Relaxed structures from a DFT study of these cases:
- a Ga dangling bond (backed by three N) with added F near the interface of SiO2 on the polar faces of Al0.25Ga0.75N
- a Ga dangling bond (backed by three N) near the interface of SiO2 on the polar faces of Al0.25Ga0.75N

They can include metastable forms and reference structures, such as a clean host or a free molecule. Learned potentials proposed many of the starting structures, and made any amorphous part.

A periodic cell (Al20FGa59H6N75O73Si33, charge +1), relaxed in r2SCAN:
267
Lattice="11.4786 0 0 -0.4415 11.4701 0 0.8757 -0.6175 24.9292" pbc="T T T"
N 2.325 8.853 0.397
N 8.556 7.178 0.472
N 4.674 11.117 0.52
N 9.461 4.168 0.666
N 6.298 4.888 0.702
N 3.332 5.723 0.685
N 0.227 6.455 0.686
N 5.472 7.949 0.685
N 7.277 1.929 0.847
N 1.095 3.414 0.848
N 10.813 9.58 0.818
N 7.839 10.36 0.823
N 1.933 0.429 0.853
N 10.434 1.159 0.906
N 4.18 2.724 0.951
Ga 4.103 9.366 1.089
Ga 8.08 5.403 1.217
Ga 10.369 7.726 1.192
Ga 7.304 8.542 1.229
Ga 6.83 0.114 1.304
Ga 3.793 0.876 1.292
Ga 11.209 4.715 1.324
Al 5.063 6.144 1.297
Ga 1.984 7.048 1.253
Al 1.106 10.083 1.273
Al 0.652 1.677 1.444
Ga 9.068 2.406 1.385
Ga 2.837 4.002 1.441
Al 9.556 10.882 1.393
Ga 5.959 3.186 1.491
N 4.101 9.31 3.057
N 8.079 5.45 3.215
N 5.06 6.223 3.193
N 10.357 7.74 3.173
N 7.221 8.512 3.229
N 1.157 10.002 3.197
N 6.805 0.124 3.264
N 3.776 0.884 3.279
N 0.687 1.672 3.312
N 9.022 2.419 3.334
N 11.224 4.711 3.277
N 2.053 7.038 3.261
N 9.522 10.823 3.269
N 5.956 3.241 3.411
N 2.869 4.04 3.383
Al 5.412 8.038 3.434
Ga 8.61 7.205 3.789
Ga 10.845 9.52 3.841
Ga 7.729 10.351 3.806
Ga 2.001 0.348 3.874
Ga 10.386 1.153 3.909
Ga 1.089 3.461 3.948
Ga 9.447 4.22 3.908
Al 6.359 5.015 3.914
Al 3.35 5.787 3.941
Ga 0.244 6.497 3.862
Al 2.453 8.793 3.887
Ga 4.609 11.032 3.894
Ga 7.252 1.904 3.952
Ga 4.17 2.676 3.952
F 5.013 8.142 5.145
N 1.986 0.347 5.824
N 10.378 1.148 5.847
N 6.36 5.028 5.83
N 0.282 6.453 5.844
N 8.681 7.202 5.756
N 2.513 8.755 5.849
N 10.841 9.524 5.796
N 7.722 10.4 5.783
N 7.223 1.856 5.892
N 4.158 2.654 5.896
N 1.058 3.471 5.882
N 9.487 4.223 5.86
N 3.384 5.819 5.875
N 4.658 10.964 5.879
Ga 7.511 8.588 6.152
Ga 9.016 2.407 6.448
Ga 10.424 7.744 6.444
Ga 9.529 10.826 6.427
Al 6.792 0.102 6.465
Ga 3.747 0.828 6.485
Ga 0.673 1.643 6.473
Ga 5.928 3.2 6.501
Ga 2.843 3.99 6.48
Al 11.23 4.705 6.453
Ga 8.128 5.458 6.509
Al 2.013 7.003 6.458
Ga 1.134 10.03 6.466
Al 4.295 9.231 6.613
Ga 5.149 6.227 6.774
N 6.047 8.148 7.145
N 11.161 4.661 8.336
N 6.711 0.093 8.359
N 3.649 0.88 8.44
N 0.622 1.56 8.415
N 8.959 2.37 8.367
N 2.781 3.898 8.415
N 1.898 6.948 8.359
N 10.217 7.759 8.386
N 1.01 10.088 8.435
N 9.375 10.739 8.356
N 5.849 3.212 8.458
N 7.991 5.413 8.46
N 6.888 8.399 8.493
N 4.055 9.242 8.514
N 4.978 6.156 8.714
Ga 10.279 1.08 8.971
Ga 7.189 1.891 9.026
Al 4.093 2.663 8.967
Ga 0.999 3.372 9.045
Ga 9.4 4.147 9.023
Ga 0.082 6.456 8.957
Ga 2.28 8.748 9.004
Ga 7.575 10.271 8.968
Al 1.929 0.357 9.057
Ga 3.18 5.636 9.144
Ga 8.448 7.188 9.082
Ga 10.721 9.528 9.075
Ga 4.509 11.042 9.084
Al 6.293 4.902 9.23
Al 5.235 7.96 9.316
N 4.054 2.716 10.805
N 10.257 1.089 10.873
N 9.392 4.084 10.934
N 11.56 6.477 10.87
N 2.275 8.656 10.942
N 7.63 10.243 10.88
N 1.954 0.375 11.004
N 7.223 1.886 10.973
N 0.944 3.289 10.986
N 8.459 7.233 11.014
N 3.115 5.691 11.128
N 10.763 9.565 11.069
N 4.485 11.012 11.06
N 6.289 4.898 11.171
Al 1.786 6.926 11.309
N 5.25 8.054 11.257
Ga 6.752 0.087 11.526
Ga 3.762 0.993 11.545
Ga 11.155 4.655 11.533
Ga 9.368 10.807 11.539
Al 0.508 1.52 11.56
Al 8.986 2.344 11.559
Ga 5.793 3.048 11.622
Ga 1.105 10.052 11.604
Ga 2.689 3.845 11.711
Ga 8.133 5.391 11.688
Ga 10.256 7.731 11.732
Ga 7.147 8.514 11.705
Al 3.865 9.336 11.737
Ga 4.915 6.171 11.881
O 5.061 1.957 13.056
O 11.693 0.933 13.176
O 9.289 2.115 13.247
H 2.717 3.636 13.219
H 10.443 7.845 13.247
O 2.646 9.786 13.152
O 6.944 -0.09 13.288
O 11.434 5.158 13.257
O 8.748 5.306 13.372
O 7.529 8.893 13.452
O 4.969 5.986 13.693
O 9.076 11.017 13.719
Si 10.279 1.068 13.961
Si 7.497 10.385 14.046
Si 10.131 5.254 14.197
O 3.258 7.701 14.606
Si 5.218 2.275 14.664
Si 3.002 9.289 14.708
O 6.406 3.408 14.756
O 4.409 10.034 14.914
Si 4.105 6.358 15.004
O 3.755 2.737 15.167
O 10.178 3.988 15.192
O 10.142 6.551 15.199
O 2.953 5.24 15.283
O 10.609 1.445 15.495
O 5.63 1.014 15.572
O 6.927 10.462 15.566
O 1.161 3.2 15.686
Si 2.684 3.741 15.844
O 1.9 9.569 15.848
O 7.77 5.602 15.874
Si 5.382 10.912 15.864
Si 11.07 2.939 16.007
Si 7.131 4.09 16.052
Si 8.966 6.674 16.288
O 5.009 6.611 16.364
O 8.651 8.272 16.509
O 10.922 9.678 16.644
O 8.14 3.027 16.736
O 5.918 4.292 17.114
Si 0.964 9.416 17.178
Si 9.475 9.405 17.347
O 2.971 3.76 17.413
O 4.882 10.568 17.351
O 10.625 3.072 17.569
O 8.604 10.749 17.625
Si 5.577 5.774 17.673
O 9.467 6.185 17.749
O 1.074 7.95 17.906
Si 9.071 2.978 18.075
O 1.423 10.556 18.256
O 6.914 6.285 18.489
O 4.386 5.621 18.744
Si 3.118 4.608 18.759
O 9.884 8.924 18.846
Si 5.366 -0.435 18.899
O 8.894 1.597 18.871
Si 8.424 5.785 18.925
Si 8.467 0.052 18.952
O 1.816 5.549 18.953
O 4.466 0.906 19.102
O 8.576 4.172 19.069
O 6.89 -0.028 19.154
Si 1.389 7.076 19.26
Si 1.678 -0.366 19.786
O 3.361 3.445 19.839
O 4.455 9.748 19.786
O 2.098 1.178 20.011
O 2.626 7.808 19.998
Si 3.578 1.866 20.084
Si 9.945 9.854 20.185
O 11.181 10.884 20.208
O 8.904 6.504 20.288
O 11.585 6.915 20.257
O 8.641 10.787 20.263
Si 3.279 9.108 20.7
O 2.139 10.25 20.819
Si 10.195 7.14 21.035
O 10.028 8.728 21.324
O 4.373 1.916 21.49
O 5.828 -0.234 22.037
O 3.671 8.659 22.223
O 10.148 6.465 22.543
Si 5.293 1.178 22.565
O 5.398 4.176 23.215
O 1.554 7.344 23.223
O 6.194 8.661 23.166
O 6.507 1.934 23.343
O 11.539 4.287 23.267
O 2.802 4.732 23.29
O 10.242 1.926 23.362
O 8.839 4.125 23.364
O 7.45 6.266 23.383
O 8.276 -0.546 23.523
O 1.61 0.92 23.491
O 4.747 6.609 23.521
Si 2.707 8.406 23.517
Ga 6.085 10.415 23.467
Ga 1.241 5.592 23.647
O 8.784 8.333 23.592
O 2.037 9.897 23.645
O 10.41 10.361 23.61
O 4.189 0.672 23.723
Ga 7.077 3.707 23.684
Si 9.011 6.741 23.656
Ga 11.344 0.615 23.848
Si 10.266 3.472 23.772
Si 4.252 5.079 23.808
Si 6.205 7.249 23.817
Si 2.772 -0.029 24.016
Si 8.931 9.875 23.97
H 8.113 1.298 24.75
H 11.647 9.057 24.726
H 2.009 2.787 24.752
H 5.135 2.155 24.865

A periodic cell (Al20FGa59H6N75O73Si33, charge +1), relaxed in r2SCAN:
267
Lattice="11.4786 0 0 -0.4415 11.4701 0 0.8757 -0.6175 24.9292" pbc="T T T"
N 8.471 7.199 0.448
N 2.217 8.88 0.372
N 4.596 11.15 0.511
N 9.352 4.202 0.677
N 6.216 4.91 0.693
N 3.228 5.741 0.655
N 0.109 6.483 0.672
N 5.378 7.969 0.699
N 1.826 0.463 0.824
N 0.984 3.438 0.835
N 10.685 9.599 0.815
N 7.758 10.395 0.767
N 10.33 1.173 0.907
N 7.187 1.956 0.85
N 4.097 2.769 0.924
Ga 3.995 9.402 1.042
Ga 3.692 0.923 1.226
Ga 7.984 5.45 1.25
Ga 1.87 7.058 1.206
Ga 10.251 7.745 1.223
Ga 7.255 8.58 1.184
Al 0.977 10.12 1.22
Ga 6.769 0.134 1.294
Ga 11.104 4.742 1.323
Al 4.959 6.143 1.27
Al 0.545 1.701 1.438
Ga 8.976 2.437 1.393
Ga 2.731 4.02 1.412
Al 9.438 10.904 1.421
Ga 5.876 3.217 1.5
N 3.986 9.342 3.04
N 7.151 8.545 3.122
N 1.014 10.045 3.137
N 3.665 0.942 3.216
N 4.95 6.241 3.159
N 1.923 7.041 3.202
N 10.212 7.757 3.216
N 6.755 0.141 3.255
N 0.58 1.692 3.304
N 8.938 2.457 3.343
N 11.121 4.732 3.276
N 7.976 5.508 3.257
Al 5.355 8.062 3.255
N 9.383 10.837 3.299
N 5.875 3.278 3.422
N 2.765 4.057 3.352
Al 2.279 8.805 3.739
Ga 1.905 0.376 3.834
Ga 10.721 9.542 3.847
Ga 4.53 11.133 3.773
Ga 10.281 1.165 3.921
Ga 4.08 2.717 3.931
Ga 0.99 3.482 3.937
Ga 9.343 4.263 3.929
Al 6.255 5.066 3.943
Al 3.238 5.807 3.886
Ga 0.113 6.52 3.862
Ga 8.434 7.287 3.909
Ga 7.606 10.294 3.9
Ga 7.177 1.929 3.959
F 5.261 8.243 4.99
N 2.336 8.767 5.67
N 1.921 0.364 5.789
N 3.249 5.823 5.811
N 0.149 6.487 5.844
N 10.742 9.536 5.803
N 4.573 11.079 5.762
N 10.292 1.134 5.86
N 7.163 1.882 5.9
N 4.096 2.691 5.878
N 0.979 3.479 5.873
N 9.398 4.266 5.886
N 6.234 5.123 5.873
N 8.39 7.334 5.898
Al 4.078 9.318 5.945
N 7.565 10.3 5.879
Ga 3.679 0.873 6.448
Al 1.909 7.014 6.395
Ga 1.034 10.057 6.425
Al 6.742 0.111 6.464
Ga 0.603 1.644 6.461
Ga 8.963 2.429 6.463
Ga 5.875 3.248 6.499
Ga 2.769 3.998 6.463
Al 11.16 4.724 6.459
Ga 10.252 7.772 6.472
Ga 9.403 10.799 6.452
Ga 8.034 5.517 6.565
Ga 4.905 6.312 6.792
Ga 7.123 8.606 6.78
N 4.972 8.444 7.212
N 11.217 4.653 8.344
N 1.993 6.92 8.298
N 6.821 0.057 8.368
N 3.737 0.826 8.41
N 0.696 1.546 8.404
N 9.012 2.363 8.382
N 2.844 3.888 8.402
N 10.338 7.749 8.421
N 1.154 10.045 8.395
N 9.487 10.746 8.391
N 5.908 3.185 8.455
N 8.069 5.425 8.524
N 4.388 9.024 8.527
N 5.103 6.123 8.722
N 7.274 8.441 8.69
Ga 2.459 8.682 8.916
Al 2.012 0.331 9.037
Ga 10.354 1.083 8.981
Ga 7.248 1.868 9.034
Al 4.159 2.635 8.95
Ga 1.061 3.361 9.043
Ga 9.457 4.141 9.039
Ga 0.184 6.444 8.951
Ga 4.651 10.986 9.026
Ga 3.288 5.622 9.143
Ga 10.842 9.517 9.086
Ga 7.74 10.275 9.104
Al 6.384 4.861 9.234
Ga 8.634 7.187 9.214
Al 5.586 7.86 9.381
N 4.137 2.685 10.787
N 10.355 1.088 10.884
N 9.487 4.067 10.948
N 0.221 6.459 10.874
N 2.444 8.644 10.852
N 2.045 0.355 10.987
N 7.306 1.866 10.987
N 1.036 3.273 10.988
N 7.769 10.263 11.008
N 4.594 10.966 11.011
N 3.233 5.674 11.118
N 10.898 9.553 11.085
N 6.382 4.864 11.181
N 8.632 7.191 11.15
Al 1.926 6.926 11.274
N 5.434 8.008 11.305
Ga 3.857 0.953 11.505
Ga 11.249 4.641 11.537
Ga 6.85 0.075 11.569
Al 0.601 1.502 11.571
Al 9.076 2.332 11.574
Ga 5.871 3.022 11.625
Ga 1.254 10.018 11.584
Ga 9.514 10.811 11.595
Ga 2.784 3.826 11.696
Ga 8.225 5.35 11.731
Al 4.015 9.286 11.702
Ga 10.429 7.712 11.796
Ga 7.318 8.497 11.793
Ga 5.033 6.137 11.901
O 5.116 1.922 13.048
O 2.71 9.733 13.1
O 11.756 0.9 13.184
H 2.813 3.648 13.207
O 6.971 -0.123 13.336
O 9.368 2.102 13.265
O 11.438 5.129 13.271
H 10.731 7.87 13.292
O 8.746 5.164 13.434
O 7.617 8.876 13.55
O 5.032 5.938 13.71
O 9.13 11.016 13.785
Si 10.35 1.054 13.989
Si 7.549 10.381 14.105
Si 10.146 5.203 14.224
O 3.312 7.673 14.568
Si 5.249 2.252 14.659
Si 3.034 9.255 14.678
O 6.435 3.382 14.765
O 4.423 10.021 14.909
Si 4.147 6.331 14.998
O 3.781 2.722 15.143
O 10.131 6.539 15.176
O 10.236 3.982 15.264
O 2.981 5.225 15.268
O 10.681 1.429 15.521
O 5.638 0.998 15.583
O 6.939 10.456 15.614
O 1.208 3.182 15.725
Si 2.729 3.728 15.842
O 1.905 9.518 15.799
O 7.773 5.594 15.885
Si 5.386 10.897 15.876
Si 11.122 2.917 16.056
Si 7.153 4.075 16.061
Si 8.972 6.666 16.281
O 5.028 6.598 16.367
O 8.657 8.263 16.506
O 10.931 9.66 16.622
O 8.172 3.022 16.747
O 5.939 4.278 17.123
Si 0.975 9.393 17.141
Si 9.488 9.393 17.338
O 3.047 3.763 17.402
O 4.853 10.558 17.354
O 10.657 3.027 17.614
O 8.639 10.75 17.626
Si 5.602 5.764 17.675
O 9.487 6.175 17.739
O 1.073 7.939 17.891
Si 9.091 2.962 18.094
O 1.445 10.545 18.203
O 6.937 6.278 18.487
Si 3.146 4.618 18.748
O 4.415 5.629 18.754
O 9.892 8.901 18.834
Si 5.363 -0.445 18.902
O 8.88 1.586 18.891
O 1.836 5.549 18.918
Si 8.447 5.78 18.919
Si 8.475 0.034 18.953
O 6.898 -0.07 19.138
O 4.489 0.912 19.119
O 8.605 4.169 19.079
Si 1.386 7.065 19.246
Si 1.671 -0.357 19.721
O 3.361 3.455 19.832
O 4.445 9.743 19.793
O 2.083 1.191 19.926
O 2.606 7.814 19.995
Si 3.56 1.873 20.061
O 11.172 10.898 20.132
O 11.588 6.873 20.248
Si 9.957 9.843 20.164
O 8.909 6.514 20.279
O 8.641 10.757 20.262
Si 3.248 9.122 20.692
O 2.117 10.275 20.78
Si 10.203 7.135 21.029
O 10.082 8.727 21.308
O 4.286 1.923 21.501
O 5.747 -0.218 22.033
O 3.598 8.689 22.231
O 10.109 6.471 22.543
Si 5.211 1.19 22.568
O 5.309 4.188 23.205
O 1.457 7.368 23.198
O 6.12 8.686 23.191
O 6.423 1.949 23.346
O 8.75 4.153 23.343
O 11.457 4.279 23.276
O 2.705 4.777 23.262
O 10.129 1.945 23.389
O 7.378 6.297 23.38
O 8.208 -0.518 23.472
O 1.512 0.96 23.466
O 4.678 6.625 23.506
Si 2.602 8.436 23.496
O 8.734 8.358 23.539
Ga 6.022 10.444 23.459
Ga 1.13 5.617 23.631
Si 8.948 6.763 23.633
O 1.923 9.924 23.626
O 10.341 10.393 23.552
O 4.102 0.679 23.722
Ga 6.994 3.728 23.678
Ga 11.249 0.64 23.845
Si 10.165 3.495 23.781
Si 4.159 5.1 23.78
Si 6.128 7.266 23.821
Si 8.865 9.905 23.921
Si 2.666 0.001 23.991
H 1.886 2.808 24.738
H 11.485 9.066 24.722
H 8.027 1.335 24.753
H 5.079 2.225 24.842

A periodic cell (Al20FGa59H6N75O73Si33, charge +1), relaxed in r2SCAN:
267
Lattice="11.4786 0 0 -0.4415 11.4701 0 0.8757 -0.6175 24.9292" pbc="T T T"
N 8.496 7.111 0.446
N 2.256 8.791 0.39
N 4.623 11.036 0.533
N 9.394 4.091 0.664
N 6.238 4.819 0.727
N 3.269 5.655 0.693
N 0.139 6.392 0.674
N 5.408 7.87 0.683
N 1.87 0.355 0.848
N 7.225 1.823 0.849
N 1.008 3.329 0.822
N 10.73 9.511 0.845
N 7.777 10.285 0.805
N 10.359 1.068 0.923
N 4.117 2.629 0.915
Ga 4.041 9.286 1.091
Ga 8.032 5.349 1.21
Ga 1.895 6.987 1.216
Ga 10.281 7.658 1.218
Ga 7.254 8.47 1.217
Ga 3.732 0.784 1.292
Ga 11.143 4.645 1.313
Al 5.001 6.083 1.308
Al 1.027 10.015 1.27
Ga 6.778 0.01 1.351
Al 0.578 1.591 1.444
Ga 9.005 2.331 1.394
Ga 5.9 3.079 1.447
Ga 2.763 3.896 1.371
Al 9.461 10.8 1.444
N 4.036 9.222 3.068
N 8.048 5.404 3.205
N 1.946 6.979 3.211
N 10.251 7.675 3.209
N 7.171 8.431 3.168
N 1.077 9.936 3.196
N 6.76 0.002 3.311
N 3.719 0.791 3.276
N 0.609 1.583 3.312
N 8.963 2.351 3.344
N 2.79 3.919 3.306
N 11.165 4.643 3.265
N 4.991 6.161 3.255
N 9.409 10.734 3.326
N 5.903 3.118 3.361
Al 5.386 8 3.447
Al 6.354 4.875 3.813
Al 3.191 5.679 3.797
Al 2.377 8.724 3.85
Ga 1.94 0.278 3.874
Ga 10.309 1.064 3.93
Ga 4.114 2.59 3.914
Ga 1.014 3.376 3.922
Ga 9.393 4.157 3.908
Ga 0.142 6.44 3.855
Ga 8.489 7.18 3.88
Ga 10.767 9.455 3.868
Ga 4.551 10.95 3.936
Ga 7.204 1.794 3.955
Ga 7.636 10.185 3.953
F 5.32 8.415 5.171
N 6.39 4.822 5.713
N 3.144 5.657 5.7
N 1.946 0.298 5.823
N 0.182 6.427 5.836
N 2.464 8.687 5.799
N 10.786 9.476 5.823
N 10.306 1.054 5.868
N 7.204 1.748 5.897
N 4.12 2.591 5.862
N 0.974 3.392 5.859
N 9.446 4.177 5.861
N 8.489 7.21 5.857
N 7.58 10.163 5.938
N 4.599 10.896 5.927
Ga 4.945 5.925 6.106
Ga 2.751 3.867 6.433
Al 11.188 4.673 6.444
Al 1.928 6.964 6.399
Al 6.761 0.009 6.524
Ga 3.715 0.773 6.491
Ga 0.611 1.571 6.473
Ga 8.987 2.357 6.457
Ga 5.914 3.077 6.475
Ga 8.096 5.423 6.511
Ga 10.306 7.716 6.472
Ga 1.084 9.992 6.466
Ga 9.419 10.725 6.476
Al 4.176 9.108 6.614
Ga 7.223 8.373 6.766
N 5.315 7.345 7.181
N 11.218 4.701 8.329
N 1.964 7.023 8.296
N 6.786 0.154 8.423
N 3.692 0.953 8.44
N 0.685 1.615 8.416
N 9.002 2.417 8.376
N 5.893 3.303 8.421
N 2.855 3.994 8.362
N 10.315 7.798 8.425
N 1.093 10.128 8.435
N 9.48 10.81 8.41
N 8.08 5.501 8.463
N 5.149 6.493 8.548
N 4.182 9.364 8.51
N 7.244 8.579 8.674
Al 4.143 2.74 8.939
Ga 10.348 1.146 8.992
Ga 7.236 1.963 9.046
Ga 1.068 3.432 9.034
Ga 9.453 4.197 9.018
Ga 3.3 5.785 8.997
Ga 0.164 6.494 8.952
Ga 2.397 8.815 8.986
Al 1.988 0.411 9.07
Al 6.384 5.033 9.122
Ga 10.812 9.576 9.109
Ga 7.723 10.387 9.103
Ga 4.575 11.151 9.107
Ga 8.591 7.278 9.204
Al 5.48 8.202 9.305
N 4.118 2.796 10.771
N 10.339 1.18 10.894
N 9.465 4.16 10.925
N 0.208 6.533 10.876
N 2.392 8.738 10.917
N 2.029 0.448 11.018
N 7.284 1.991 10.997
N 1.035 3.366 10.977
N 3.265 5.794 10.973
N 7.739 10.382 11.01
N 6.34 5.013 11.073
N 8.598 7.293 11.134
N 10.864 9.635 11.109
N 4.566 11.112 11.085
Al 1.922 7.002 11.233
N 5.387 8.182 11.256
Ga 11.23 4.719 11.524
Ga 6.824 0.197 11.593
Ga 3.834 1.087 11.569
Al 0.589 1.598 11.577
Al 9.059 2.43 11.577
Ga 5.842 3.157 11.577
Ga 2.791 3.966 11.634
Ga 1.211 10.118 11.635
Ga 9.486 10.902 11.605
Ga 8.193 5.451 11.686
Al 3.967 9.427 11.731
Ga 5.013 6.293 11.822
Ga 10.405 7.792 11.796
Ga 7.28 8.617 11.766
O 5.063 2.017 13.023
O 2.672 9.857 13.142
O 11.752 1.006 13.194
H 2.834 3.916 13.155
O 9.358 2.19 13.265
O 11.377 5.169 13.267
H 10.682 7.91 13.298
O 6.991 0.027 13.359
O 8.679 5.218 13.398
O 7.576 8.986 13.53
O 4.989 6.038 13.634
O 9.133 11.098 13.777
Si 10.34 1.142 13.988
Si 7.542 10.486 14.103
Si 10.075 5.252 14.203
O 3.27 7.732 14.541
Si 5.191 2.307 14.644
Si 3.022 9.318 14.692
O 6.383 3.431 14.757
O 4.442 10.038 14.9
Si 4.128 6.397 14.954
O 3.715 2.772 15.111
O 10.071 6.591 15.151
O 10.162 4.043 15.261
O 2.978 5.283 15.256
O 10.655 1.503 15.525
O 5.561 1.042 15.564
O 6.94 10.55 15.615
O 1.153 3.29 15.716
Si 2.689 3.793 15.831
O 1.927 9.568 15.848
O 7.736 5.629 15.877
Si 5.374 10.949 15.866
Si 11.073 2.999 16.055
Si 7.112 4.112 16.052
O 5.017 6.649 16.325
Si 8.934 6.703 16.28
O 8.641 8.302 16.527
O 10.942 9.667 16.635
O 8.12 3.047 16.738
O 5.897 4.321 17.111
Si 0.981 9.399 17.173
O 4.854 10.583 17.342
O 3.011 3.797 17.391
Si 9.496 9.418 17.352
O 10.605 3.094 17.613
Si 5.568 5.815 17.646
O 8.658 10.782 17.632
O 9.453 6.194 17.731
O 1.078 7.926 17.889
Si 9.039 2.996 18.086
O 1.435 10.529 18.263
O 6.901 6.327 18.465
O 4.379 5.676 18.723
Si 3.141 4.625 18.751
O 9.907 8.935 18.85
Si 5.37 -0.46 18.901
O 8.842 1.617 18.882
Si 8.402 5.81 18.907
Si 8.479 0.054 18.958
O 1.822 5.537 18.97
O 6.906 -0.098 19.147
O 4.498 0.896 19.121
O 8.537 4.198 19.069
Si 1.371 7.063 19.257
Si 1.692 -0.359 19.781
O 3.416 3.449 19.814
O 4.449 9.716 19.776
O 2.101 1.196 19.957
O 2.577 7.827 20.011
Si 3.588 1.865 20.07
O 11.555 6.885 20.237
Si 9.963 9.855 20.195
O 11.204 10.88 20.225
O 8.871 6.533 20.27
O 8.668 10.802 20.27
Si 3.266 9.11 20.708
O 2.172 10.296 20.831
Si 10.173 7.129 21.027
O 10.037 8.717 21.325
O 4.33 1.885 21.504
O 5.788 -0.293 22.033
O 3.63 8.639 22.234
O 10.104 6.419 22.521
Si 5.235 1.11 22.564
O 5.339 4.114 23.225
O 1.516 7.268 23.195
O 6.135 8.597 23.178
O 11.468 4.216 23.261
O 2.736 4.664 23.31
O 10.18 1.85 23.368
O 6.44 1.866 23.361
O 8.774 4.053 23.365
O 7.394 6.201 23.372
O 1.54 0.857 23.501
O 4.684 6.546 23.513
Si 2.646 8.349 23.507
Ga 6.035 10.353 23.473
O 7.784 10.862 23.504
Ga 1.165 5.528 23.636
Si 8.958 6.684 23.634
O 8.725 8.273 23.561
O 1.942 9.824 23.644
O 10.356 10.288 23.595
O 4.123 0.578 23.701
Ga 7.015 3.643 23.689
Si 10.201 3.397 23.772
Si 4.19 5.019 23.81
Si 6.146 7.179 23.815
Ga 11.276 0.535 23.861
Si 2.701 -0.104 24.01
Si 8.875 9.812 23.959
H 1.895 2.682 24.725
H 8.079 1.159 24.752
H 5.088 2.037 24.831
H 11.544 9 24.754
